Relaxed structures: R-3 TiNb3O6(10-11) on Pm-3m LaAlO3(110)

1 cell of TiNb3O6(10-11) on 2 of LaAlO3(110), with [1-10-1] along [1-11]; the film is strained by +0.5% and −4.5% in the plane and +1.5% along its normal. The learned potential PET-MAD placed the film on the substrate, for up to three pairs of terminations. DFT then relaxed up to 6 Å on each side of the interface, with the rest of the substrate held and the rest of the film rigid, and the same atoms of each slab alone.

The strained slab of R-3 TiNb3O6(10-11) alone (24 Nb, 48 O and 8 Ti atoms), relaxed in r2SCAN+rVV10:
80
Lattice="3.7748 5.3384 0 -3.7748 5.3384 0 0 0 38.4" pbc="T T F"
O 2.097 6.831 7.181
O -1.153 4.476 7.638
Nb 1.148 8.357 7.903
O -0.527 7.258 8.132
Ti -1.945 6.103 8.313
O 0.229 10.185 8.53
O 0.641 2.167 8.723
Nb 2.65 6.431 9.001
Nb -0.419 3.723 9.451
O 1.184 5.145 9.608
O -1.474 5.562 10.059
Nb 0.176 6.944 10.133
Nb -2.986 4.232 10.531
O -0.925 8.49 10.848
O 3.264 5.838 11.1
O 0.24 3.465 11.43
Nb -1.358 2.289 11.646
Ti 1.768 4.515 11.563
O 0.794 6.294 12.006
O -2.418 3.943 12.458
O 2.11 4.388 13.386
O -1.095 2.029 13.843
Nb 1.059 6.024 14.198
Ti -2.065 3.808 14.284
O -0.56 4.866 14.431
O 0.227 7.803 14.789
O -3.172 5.149 14.998
Nb 2.638 4.07 15.336
Nb -0.443 1.371 15.714
O 1.165 2.783 15.866
O -1.469 3.159 16.258
Nb 0.134 4.575 16.405
Nb 0.825 7.217 16.786
O -0.917 6.138 17.124
O -0.536 8.82 17.329
O 0.242 1.085 17.688
Ti -2.02 7.474 17.835
Nb 2.401 5.259 17.922
O 0.792 3.921 18.282
O 1.357 6.897 18.734
O -1.665 7.343 19.662
O 2.679 4.984 20.119
Nb 1.059 3.64 20.474
Ti 1.71 6.762 20.56
O -0.56 2.482 20.707
O 0.227 5.419 21.065
O 0.603 8.103 21.274
Nb -1.137 7.024 21.612
Nb -0.443 9.664 21.99
O -2.61 5.737 22.142
O 2.306 6.113 22.534
Nb 0.134 2.191 22.681
Nb 0.825 4.833 23.062
O -0.917 3.754 23.4
O -0.536 6.436 23.605
O 0.242 9.377 23.964
Ti -2.02 5.09 24.111
Nb -1.374 8.213 24.198
O 0.792 1.537 24.558
O 1.357 4.513 25.01
O -1.665 4.958 25.938
O -1.102 7.934 26.387
Ti 1.707 4.376 26.83
Nb -2.724 6.613 26.76
O 3.231 5.427 26.985
O 0.221 3.059 27.332
O 0.637 5.737 27.551
Nb -1.099 4.69 27.875
Nb -0.47 7.275 28.25
O 1.153 8.706 28.325
O 2.31 3.738 28.808
Nb -3.646 5.196 28.957
Nb 0.848 2.482 29.42
O -0.915 1.435 29.68
O -0.507 4.061 29.891
Ti 1.624 8.176 30.072
O 0.27 6.947 30.25
Nb -1.431 5.866 30.486
O -2.925 4.424 30.799
O 1.437 2.066 31.224
